Relaxed structures from a DFT study of these cases:
- an O vacancy with added H near the interface of Al2O3 on Si(001)
- an O vacancy near the interface of Al2O3 on Si(001)

They can include metastable forms and reference structures, such as a clean host or a free molecule. Learned potentials proposed many of the starting structures, and made any amorphous part.

A periodic cell (Al54H5O92Si104, net moment 1 μB), relaxed in r2SCAN:
255
Lattice="10.8885 0 0 0 10.8885 0 0.0498 0.3116 31.9149" pbc="T T T"
O 1.436 4.243 0.031
O 4.03 7.096 0.112
Si 0.22 5.289 0.522
Si 5.102 5.926 0.542
Si 6 10.418 0.507
Si 8.36 2.572 0.562
Si 7.735 8.76 0.644
Si 10.684 0.431 0.692
Si 2.555 3.192 0.682
Si 3.035 8.251 0.727
Si 6.856 1.333 1.848
Si 1.37 6.958 1.803
Si 6.802 6.975 1.844
Si 1.43 1.549 1.947
Si 9.557 4.163 1.878
Si 9.486 9.694 1.893
Si 4.095 4.341 1.977
Si 4.306 9.677 2.008
Si 5.509 2.845 3.147
Si 2.839 0.162 3.23
Si 8.203 5.594 3.162
Si 0.033 8.316 3.173
Si 0.008 2.856 3.315
Si 2.701 5.661 3.305
Si 8.202 0.139 3.352
Si 5.542 8.271 3.376
Si 6.851 4.224 4.538
Si 1.415 9.681 4.545
Si 4.151 1.547 4.592
Si 1.379 4.251 4.637
Si 9.555 6.963 4.559
Si 9.565 1.506 4.678
Si 4.101 6.962 4.667
Si 6.878 9.647 4.707
Si 5.49 5.57 5.944
Si 0.072 0.135 5.959
Si 5.488 0.171 5.977
Si 2.77 2.885 5.96
Si 8.194 2.902 5.968
Si 0.021 5.621 5.963
Si 2.749 8.348 5.971
Si 8.246 8.292 6.01
Si 1.414 1.51 7.325
Si 6.848 1.534 7.337
Si 4.132 4.237 7.317
Si 9.559 4.256 7.329
Si 6.845 6.934 7.33
Si 1.398 6.977 7.326
Si 4.115 9.699 7.329
Si 9.608 9.679 7.334
Si 2.764 0.155 8.696
Si 8.234 0.165 8.671
Si 0.035 2.877 8.674
Si 5.481 2.895 8.685
Si 2.778 5.608 8.666
Si 8.211 5.602 8.701
Si 0.061 8.336 8.698
Si 5.485 8.327 8.674
Si 4.126 1.525 10.026
Si 1.405 4.249 10.015
Si 4.133 6.961 10.046
Si 9.571 6.994 10.037
Si 6.867 9.695 10.023
Si 9.569 1.521 10.068
Si 6.853 4.24 10.05
Si 1.406 9.687 10.072
Si 0.035 0.15 11.438
Si 5.528 0.201 11.363
Si 2.747 2.867 11.366
Si 8.182 2.875 11.427
Si 0.049 5.631 11.361
Si 5.537 5.63 11.407
Si 2.763 8.307 11.41
Si 8.22 8.349 11.408
Si 4.167 4.203 12.663
Si 9.546 4.308 12.701
Si 4.178 9.706 12.659
Si 1.394 1.533 12.772
Si 6.839 1.515 12.834
Si 1.38 6.951 12.781
Si 6.903 6.995 12.805
Si 9.546 9.692 12.824
Si 10.857 2.956 14.045
Si 2.827 5.533 13.99
Si 2.829 11.015 14.026
Si 5.44 2.902 14.149
Si 5.536 8.432 14.07
Si 8.194 0.165 14.233
Si 8.285 5.637 14.187
Si 10.878 8.291 14.18
Si 4.141 6.996 15.241
Si 1.462 4.194 15.354
Si 1.443 9.691 15.374
Si 4.107 1.464 15.502
Si 9.526 1.666 15.513
Si 6.816 4.316 15.473
Si 6.81 9.706 15.64
Si 9.591 6.95 15.711
Si 0.476 0.614 16.449
H 6.856 1.533 16.545
Si 2.185 2.281 16.55
Si 2.661 8.124 16.618
Si 5.657 5.957 16.662
Si 7.788 2.685 16.841
Si 0.523 5.78 16.769
Si 7.939 8.13 17.029
Si 5.242 10.92 16.953
O 1.558 7.009 17.179
O 6.775 6.981 17.358
H 4.884 5.363 17.772
O 3.592 8.639 17.814
H 0.204 0.309 17.884
O 2.227 2.383 18.217
O 0.476 5.003 18.223
O 8.454 8.781 18.413
O 5.646 0.567 18.504
O 7.636 2.783 18.501
Al 1.796 0.878 19.344
Al 7.199 1.107 19.341
Al 1.156 3.608 19.282
O 1.657 10.043 19.407
O 8.884 0.577 19.483
Al 3.631 8.495 19.523
O 2.574 4.686 19.631
O 0.465 2.022 19.777
O 7.886 5.559 19.789
Al 1.197 6.059 19.75
O 5.304 7.649 19.812
O 5.528 4.641 19.879
Al 8.638 9.665 19.942
Al 6.26 6.218 20.072
O 10.679 7.188 20.059
O 2.238 7.52 20.06
Al 7.276 3.739 20.191
Al 4.854 0.588 20.409
O 3.162 1.241 20.419
Al 0.854 8.781 20.39
O 6.229 2.071 20.473
O 4.406 9.753 20.503
O 6.962 10.347 20.451
Al 9.872 1.564 20.602
Al 3.967 4.429 20.64
O 0.326 4.656 20.592
Al 9.08 6.622 20.615
O 10.177 9.636 20.815
Al 5.975 8.923 20.937
O 8.825 2.953 20.969
O 8.055 8.116 21.041
O 4.203 3.142 21.817
O 6.19 6.473 21.848
O 3.449 5.546 22.012
O 10.545 0.915 22.107
Al 3.031 1.815 22.113
O 6.906 3.985 22.083
O 1.374 9.172 22.139
O 5.061 0.776 22.238
Al 10.501 4.623 22.165
O 9.073 5.694 22.155
Al 5.822 2.487 22.336
O 1.686 3.076 22.372
Al 10.653 10.004 22.56
O 6.192 9.146 22.732
Al 8.378 3.079 22.843
Al 4.715 6.47 22.785
Al 8.206 8.403 22.865
O 7.382 1.644 22.994
Al 2.263 4.627 22.98
Al 6.68 10.914 23.024
Al 7.233 5.536 23.113
O 0.804 5.634 23.076
O 9.996 8.24 23.149
O 10.13 3.237 23.219
O 4.001 7.974 23.235
O 2.145 0.83 23.268
Al 0.546 1.936 23.346
O 8.36 10.161 23.321
Al 2.43 8.741 23.432
O 5.503 5.554 24.049
Al 0.044 6.999 23.987
O 7.667 7.123 23.96
O 5.336 2.72 24.142
O 8.037 4.313 24.253
Al 4.963 9.168 24.313
O 10.837 10.621 24.31
O 3.015 4.141 24.479
O 1.484 7.82 24.615
O 5.768 10.776 24.625
O 3.186 9.739 24.737
Al 4.765 4.213 24.806
Al 9.192 10.398 24.892
Al 1.999 0.387 25.03
Al 5.01 1.35 25.176
O 0.981 2.088 25.177
O 10.266 6.122 25.36
Al 8.876 5.032 25.588
Al 7.393 7.64 25.648
O 3.345 1.516 25.66
O 5.698 8.235 25.65
Al 2.286 3.113 25.841
O 8.579 8.973 25.755
O 8.564 0.547 26.213
Al 2 8.425 26.24
O 7.71 6.051 26.44
O 1.419 10.198 26.478
O 4.502 4.323 26.565
O 1.841 4.869 26.597
O 5.808 1.929 26.651
O 9.867 4.185 26.808
O 3.461 7.408 26.789
Al 0.274 5.717 26.934
Al 3.383 5.676 27.109
Al 7.337 1.312 27.186
O 0.793 7.492 27.208
Al 5.185 8.076 27.434
Al 8.219 9.701 27.4
O 2.713 2.836 27.736
O 7.219 8.243 27.698
Al 4.705 2.834 27.75
Al 0.389 10.814 27.785
Al 9.652 2.94 27.989
O 9.921 9.68 28.015
O 7.939 2.615 28.163
Al 7.595 6.543 28.171
O 7.048 10.842 28.247
O 10.605 1.489 28.334
O 5.633 6.495 28.271
O 4.67 9.4 28.381
O 9.42 6.849 28.529
Al 10.634 8.087 28.519
O 0.493 5.194 28.699
O 4.397 1.321 28.835
Al 1.884 4.156 28.865
O 3.301 5.234 28.885
Al 2.669 1.5 28.973
O 5.59 3.738 29.012
O 1.774 10.896 28.965
Al 5.437 10.722 29.14
O 7.943 5.187 29.294
Al 4.992 5.367 29.448
Al 7.283 3.595 29.54
Al 9.789 5.374 29.625
O 9.87 3.477 29.679
O 1.615 2.664 29.901
O 0.562 8.527 29.924
Al 10.823 2.048 30.19
Al 1.377 9.905 30.407
O 5.703 10.887 30.853
O 0.359 0.398 31.039
O 5.536 5.559 31.052
O 7.528 3.137 31.167
O 10.263 5.992 31.169
H 8.204 8.701 31.172
H 3.421 2.891 31.512
O 2.615 9.62 31.521
O 9.781 1.981 31.895

A periodic cell (Al54H5O92Si104, charge -1), relaxed in r2SCAN:
255
Lattice="10.8885 0 0 0 10.8885 0 0.0498 0.3116 31.9149" pbc="T T T"
O 1.462 4.266 0.023
O 4.053 7.112 0.1
Si 0.242 5.307 0.516
Si 5.119 5.935 0.525
Si 6.016 10.44 0.494
Si 8.375 2.589 0.55
Si 7.756 8.781 0.631
Si 10.706 0.447 0.681
Si 2.577 3.209 0.673
Si 3.053 8.269 0.705
Si 6.88 1.348 1.843
Si 1.395 6.975 1.796
Si 6.826 6.988 1.826
Si 1.453 1.566 1.938
Si 9.581 4.176 1.87
Si 9.51 9.709 1.884
Si 4.12 4.354 1.971
Si 4.325 9.691 1.994
Si 5.537 2.861 3.146
Si 2.866 0.18 3.224
Si 8.23 5.612 3.153
Si 0.06 8.333 3.169
Si 8.229 0.154 3.347
Si 0.035 2.873 3.311
Si 2.729 5.678 3.301
Si 5.567 8.285 3.363
Si 6.884 4.241 4.534
Si 1.447 9.696 4.542
Si 4.183 1.56 4.593
Si 1.41 4.265 4.636
Si 9.585 6.977 4.557
Si 9.597 1.52 4.674
Si 4.133 6.976 4.662
Si 6.907 9.659 4.702
Si 5.526 5.586 5.942
Si 0.108 0.15 5.958
Si 5.524 0.183 5.982
Si 2.804 2.901 5.963
Si 8.23 2.918 5.966
Si 0.054 5.635 5.965
Si 8.279 8.307 6.01
Si 2.784 8.362 5.97
Si 1.452 1.521 7.329
Si 6.892 1.549 7.34
Si 4.174 4.251 7.319
Si 9.597 4.267 7.333
Si 6.883 6.946 7.333
Si 1.437 6.99 7.329
Si 4.15 9.708 7.336
Si 9.647 9.693 7.335
Si 2.802 0.166 8.707
Si 8.283 0.184 8.678
Si 0.077 2.889 8.681
Si 5.526 2.909 8.69
Si 2.823 5.624 8.671
Si 8.249 5.612 8.707
Si 5.527 8.338 8.683
Si 0.103 8.352 8.703
Si 4.176 1.534 10.032
Si 1.457 4.257 10.018
Si 9.612 7.009 10.036
Si 6.912 9.715 10.024
Si 9.624 1.532 10.089
Si 6.896 4.251 10.067
Si 4.179 6.971 10.063
Si 1.446 9.698 10.091
Si 5.578 0.215 11.377
Si 2.803 2.875 11.374
Si 8.228 2.88 11.443
Si 0.101 5.646 11.351
Si 5.58 5.639 11.433
Si 2.818 8.329 11.429
Si 8.265 8.371 11.406
Si 0.091 0.164 11.476
Si 4.22 4.191 12.693
Si 9.609 4.321 12.69
Si 4.24 9.722 12.689
Si 1.488 1.534 12.806
Si 1.432 6.957 12.779
Si 6.942 7.035 12.808
Si 9.569 9.711 12.845
Si 6.891 1.517 12.863
Si 0.036 2.96 14.028
Si 2.869 5.533 13.999
Si 2.961 0.163 14.107
Si 8.344 5.676 14.144
Si 5.604 8.475 14.12
Si 5.502 2.898 14.196
Si 0.045 8.309 14.163
Si 8.196 0.15 14.296
Si 4.182 7.011 15.232
Si 1.509 4.185 15.366
Si 6.902 4.358 15.435
Si 1.501 9.707 15.36
Si 9.58 1.681 15.479
Si 4.262 1.469 15.663
Si 9.627 6.982 15.675
Si 6.755 9.784 15.779
Si 0.535 0.643 16.404
H 6.971 1.701 16.393
Si 2.266 2.284 16.583
Si 5.722 5.967 16.626
Si 2.673 8.112 16.605
Si 0.521 5.777 16.741
Si 7.929 2.787 16.821
Si 7.978 8.16 17.006
O 1.564 6.995 17.132
O 6.856 6.968 17.309
Si 5.585 0.455 17.451
H 4.973 5.338 17.735
H 0.205 0.336 17.825
O 3.587 8.595 17.814
O 0.429 5.012 18.199
O 2.225 2.365 18.254
O 8.547 8.747 18.397
O 7.855 2.901 18.459
O 4.5 0.229 18.688
Al 1.102 3.595 19.233
Al 1.653 0.82 19.28
Al 7.151 1.049 19.276
O 1.466 9.993 19.302
Al 3.667 8.287 19.495
O 8.834 0.582 19.599
O 2.52 4.673 19.595
O 0.357 2.033 19.668
O 5.374 7.593 19.652
O 7.883 5.536 19.805
Al 1.139 6.022 19.754
O 5.465 4.625 19.859
Al 8.594 9.652 19.916
Al 6.239 6.149 20.034
O 2.196 7.457 20.038
O 10.643 7.159 20.081
Al 7.404 3.724 20.167
O 6.843 10.216 20.267
O 6.451 2.184 20.408
Al 0.8 8.753 20.361
Al 4.368 11.083 20.453
O 2.804 1.02 20.61
Al 9.847 1.602 20.618
Al 3.91 4.391 20.589
O 0.294 4.626 20.579
Al 9.059 6.6 20.653
O 4.232 9.373 20.782
O 10.108 9.576 20.831
Al 5.985 8.771 20.933
O 8.974 3.091 21.104
O 8.006 8.079 21.051
O 4.094 3.018 21.673
O 6.108 6.51 21.805
O 5.124 0.683 22.028
O 10.587 0.912 22.047
O 3.395 5.473 22.012
Al 2.787 1.877 22.12
Al 5.783 2.431 22.133
O 6.871 3.995 22.08
Al 10.4 4.435 22.128
O 1.334 9.185 22.126
O 9.037 5.665 22.192
O 1.501 3.084 22.434
Al 10.602 10.014 22.52
O 6.192 9.096 22.732
Al 4.644 6.44 22.76
Al 8.287 3.077 22.94
Al 8.163 8.409 22.86
Al 6.623 10.893 22.925
O 7.322 1.629 22.967
Al 2.149 4.628 22.98
Al 7.189 5.537 23.092
O 0.687 5.588 23.051
O 9.951 8.274 23.184
O 3.958 7.928 23.287
O 8.31 10.178 23.258
O 2.131 0.855 23.379
O 10.03 3.151 23.402
Al 2.403 8.746 23.405
Al 0.395 1.793 23.512
Al 10.878 6.977 23.943
O 5.245 2.698 24.009
O 5.459 5.55 24.019
O 7.633 7.116 23.953
O 7.937 4.323 24.301
Al 4.954 9.139 24.29
O 10.705 10.799 24.254
O 2.96 4.122 24.449
O 5.712 10.778 24.543
O 1.44 7.815 24.574
Al 4.721 4.185 24.727
O 3.167 9.712 24.759
Al 9.093 10.451 24.839
Al 2.104 0.419 25.113
Al 5.041 1.377 25.117
O 0.995 2.048 25.32
O 10.234 6.139 25.357
Al 8.85 5.044 25.584
Al 7.38 7.649 25.631
O 3.41 1.543 25.726
O 5.695 8.256 25.658
O 8.529 9.016 25.721
Al 2.283 3.141 25.862
O 8.531 0.577 26.201
Al 1.993 8.431 26.183
O 7.707 6.082 26.449
O 1.397 10.204 26.446
O 4.476 4.324 26.507
O 5.846 1.987 26.585
O 1.83 4.896 26.578
O 9.851 4.212 26.812
O 3.453 7.423 26.769
Al 0.261 5.74 26.913
Al 3.379 5.691 27.072
Al 7.335 1.352 27.187
O 0.785 7.513 27.179
Al 5.174 8.095 27.429
Al 8.203 9.733 27.376
Al 4.706 2.849 27.692
O 2.714 2.878 27.744
O 7.221 8.278 27.713
Al 0.376 10.851 27.747
Al 9.652 2.97 27.994
O 9.912 9.71 27.979
O 7.941 2.638 28.179
Al 7.598 6.578 28.173
O 7.032 10.875 28.233
O 10.59 1.51 28.343
O 5.633 6.519 28.261
O 4.662 9.411 28.392
O 9.421 6.88 28.534
Al 10.633 8.121 28.485
O 0.494 5.223 28.686
O 4.405 1.34 28.794
Al 1.885 4.188 28.862
O 3.3 5.266 28.858
O 1.774 10.932 28.929
Al 2.677 1.532 28.956
O 5.585 3.758 28.973
Al 5.434 10.741 29.128
O 7.944 5.216 29.297
Al 4.986 5.384 29.422
Al 7.271 3.627 29.536
Al 9.796 5.404 29.619
O 9.884 3.509 29.683
O 1.622 2.689 29.898
O 0.562 8.564 29.89
Al 10.83 2.069 30.18
Al 1.393 9.931 30.372
O 5.706 10.92 30.843
O 0.385 0.42 31.029
O 5.53 5.559 31.031
O 7.534 3.161 31.161
O 10.284 6.015 31.165
H 8.228 8.725 31.159
H 3.441 2.911 31.499
O 2.629 9.627 31.488
O 9.793 1.992 31.883

A periodic cell (Al54H5O92Si104, charge -1), relaxed in r2SCAN:
255
Lattice="10.8885 0 0 0 10.8885 0 0.0498 0.3116 31.9149" pbc="T T T"
O 1.412 4.236 0.046
O 4.016 7.101 0.108
Si 0.204 5.293 0.525
Si 5.09 5.931 0.535
Si 5.989 10.421 0.504
Si 8.352 2.58 0.55
Si 7.722 8.762 0.643
Si 10.677 0.445 0.682
Si 2.537 3.19 0.687
Si 3.024 8.256 0.727
Si 6.846 1.34 1.838
Si 1.356 6.963 1.8
Si 6.786 6.979 1.844
Si 9.538 4.17 1.878
Si 9.477 9.702 1.881
Si 1.414 1.552 1.955
Si 4.082 4.345 1.97
Si 4.294 9.681 2.008
Si 5.494 2.848 3.143
Si 2.823 0.163 3.233
Si 8.183 5.598 3.164
Si 0.016 8.321 3.169
Si 8.188 0.143 3.343
Si 10.876 2.861 3.317
Si 2.686 5.665 3.302
Si 5.526 8.275 3.378
Si 6.83 4.227 4.539
Si 1.396 9.684 4.547
Si 4.135 1.552 4.591
Si 1.362 4.258 4.636
Si 9.537 6.969 4.557
Si 9.544 1.51 4.677
Si 4.082 6.966 4.667
Si 6.864 9.655 4.704
Si 5.468 5.573 5.945
Si 0.051 0.138 5.959
Si 5.473 0.176 5.978
Si 2.75 2.89 5.96
Si 8.17 2.902 5.969
Si 10.89 5.626 5.963
Si 2.729 8.349 5.973
Si 8.228 8.297 6.01
Si 1.392 1.515 7.323
Si 6.825 1.539 7.345
Si 4.109 4.243 7.32
Si 9.537 4.258 7.324
Si 6.825 6.939 7.329
Si 1.377 6.981 7.331
Si 4.097 9.702 7.326
Si 9.587 9.683 7.337
Si 2.745 0.159 8.691
Si 8.212 0.168 8.677
Si 5.454 2.902 8.693
Si 10.898 2.88 8.673
Si 2.754 5.611 8.673
Si 8.188 5.601 8.697
Si 0.039 8.341 8.703
Si 5.463 8.329 8.674
Si 4.093 1.533 10.032
Si 1.373 4.252 10.019
Si 9.545 6.992 10.034
Si 6.84 9.699 10.026
Si 9.547 1.526 10.073
Si 6.828 4.248 10.056
Si 4.114 6.965 10.053
Si 1.391 9.695 10.07
Si 0.027 0.16 11.437
Si 5.496 0.208 11.364
Si 2.705 2.87 11.376
Si 8.152 2.876 11.431
Si 0.019 5.633 11.368
Si 5.515 5.639 11.421
Si 2.744 8.316 11.413
Si 8.192 8.342 11.402
Si 4.137 4.201 12.659
Si 9.512 4.31 12.707
Si 4.149 9.719 12.67
Si 1.364 1.538 12.804
Si 6.805 1.517 12.838
Si 1.362 6.953 12.779
Si 6.878 7.008 12.825
Si 9.539 9.68 12.792
Si 2.805 5.538 13.993
Si 2.826 0.146 14.06
Si 10.791 2.949 14.073
Si 5.525 8.471 14.088
Si 8.183 0.139 14.189
Si 5.381 2.895 14.154
Si 8.246 5.625 14.203
Si 10.859 8.292 14.172
Si 4.116 7.026 15.233
Si 1.426 4.2 15.351
Si 1.392 9.722 15.372
Si 9.401 1.659 15.518
Si 6.758 4.304 15.484
Si 4.113 1.446 15.568
Si 6.818 9.751 15.648
Si 9.574 6.951 15.703
Si 0.4 0.651 16.436
Si 2.158 2.285 16.529
Si 2.642 8.173 16.603
Si 5.638 5.99 16.654
Si 7.542 2.548 16.821
Si 0.521 5.806 16.766
Si 5.973 0.684 16.961
Si 7.953 8.152 17.03
O 1.56 7.035 17.169
O 6.778 7.002 17.335
H 7.455 0.25 17.756
H 4.86 5.428 17.778
O 3.593 8.729 17.765
H 0.16 0.344 17.876
O 2.199 2.385 18.199
O 0.487 5.028 18.221
O 8.53 8.737 18.422
O 7.66 2.787 18.477
O 5.398 0.744 18.56
Al 1.777 0.893 19.336
Al 7.226 1.04 19.284
Al 1.174 3.621 19.264
O 1.61 10.065 19.378
Al 3.665 8.492 19.465
O 2.604 4.694 19.594
O 8.927 0.603 19.655
Al 1.225 6.07 19.732
O 0.482 2.055 19.805
O 7.912 5.565 19.774
O 5.318 7.639 19.77
O 5.551 4.635 19.86
Al 8.67 9.681 19.935
Al 6.28 6.21 20.041
O 2.265 7.535 20.019
O 10.707 7.188 20.056
Al 7.322 3.714 20.16
Al 4.817 0.579 20.324
O 6.942 10.302 20.334
O 3.13 1.231 20.428
Al 0.87 8.786 20.372
O 6.371 2.087 20.493
O 4.388 9.734 20.495
Al 3.987 4.425 20.608
O 0.384 4.67 20.595
Al 9.095 6.642 20.593
Al 9.909 1.619 20.667
O 10.196 9.605 20.844
Al 5.969 8.923 20.9
O 8.928 3.063 21.024
O 8.072 8.121 21.035
O 4.227 3.132 21.774
O 6.196 6.481 21.82
O 3.455 5.537 21.995
O 10.584 0.921 22.146
Al 3.055 1.81 22.105
O 6.929 3.998 22.085
Al 10.474 4.601 22.125
O 9.083 5.725 22.149
O 1.405 9.166 22.131
O 5.093 0.777 22.175
Al 5.859 2.485 22.275
O 1.711 3.066 22.384
Al 10.69 10.001 22.558
O 6.199 9.159 22.7
Al 4.724 6.466 22.754
Al 8.228 8.411 22.84
Al 8.391 3.097 22.871
O 7.407 1.653 23.011
Al 2.255 4.635 22.96
Al 6.685 10.926 22.999
Al 7.25 5.549 23.081
O 0.79 5.622 23.06
O 4.02 7.968 23.229
O 10.01 8.251 23.166
O 2.18 0.831 23.283
O 10.151 3.25 23.264
O 8.36 10.163 23.321
Al 0.575 1.955 23.361
Al 2.448 8.725 23.424
O 7.672 7.138 23.939
O 5.511 5.566 24.031
Al 0.054 6.989 23.965
O 5.329 2.722 24.103
O 8.043 4.336 24.258
Al 4.982 9.165 24.288
O 10.865 10.594 24.327
O 3.01 4.165 24.476
O 1.504 7.796 24.603
O 5.762 10.781 24.596
Al 4.772 4.217 24.768
O 3.19 9.71 24.752
Al 9.21 10.385 24.879
Al 2.013 0.376 25.028
Al 5.022 1.36 25.146
O 0.997 2.081 25.193
O 10.285 6.135 25.361
Al 8.893 5.048 25.581
Al 7.408 7.646 25.619
O 5.721 8.252 25.643
O 3.365 1.512 25.652
Al 2.313 3.104 25.826
O 8.595 8.969 25.76
O 8.577 0.537 26.208
Al 2.031 8.436 26.213
O 7.73 6.073 26.433
O 4.526 4.325 26.538
O 1.444 10.203 26.486
O 5.827 1.933 26.625
O 1.859 4.86 26.636
O 9.881 4.2 26.804
O 3.485 7.413 26.773
Al 0.29 5.739 26.929
Al 3.422 5.684 27.089
Al 7.351 1.316 27.168
O 0.818 7.508 27.201
Al 5.207 8.09 27.424
Al 8.232 9.71 27.394
O 2.749 2.832 27.713
Al 4.727 2.839 27.726
O 7.224 8.264 27.717
Al 0.405 10.828 27.775
Al 9.663 2.95 27.975
O 9.938 9.695 28.011
O 7.951 2.624 28.143
Al 7.609 6.564 28.162
O 7.06 10.857 28.244
O 10.616 1.502 28.324
O 5.645 6.501 28.256
O 4.679 9.408 28.375
O 9.433 6.87 28.524
Al 10.655 8.103 28.506
O 0.498 5.219 28.697
O 4.419 1.331 28.828
Al 1.897 4.177 28.785
O 3.322 5.241 28.864
Al 2.691 1.517 28.962
O 5.607 3.746 28.993
O 1.787 10.918 28.965
Al 5.45 10.729 29.13
O 7.953 5.202 29.283
Al 5.006 5.372 29.433
Al 7.301 3.605 29.52
Al 9.799 5.39 29.614
O 9.872 3.49 29.667
O 1.626 2.696 29.861
O 0.57 8.545 29.92
Al 10.842 2.071 30.172
Al 1.383 9.926 30.4
O 5.699 10.886 30.849
O 0.369 0.424 31.032
O 5.531 5.57 31.044
O 7.527 3.147 31.151
O 10.254 6 31.169
H 8.185 8.699 31.171
H 3.395 2.88 31.516
O 2.609 9.633 31.525
O 9.777 1.995 31.887
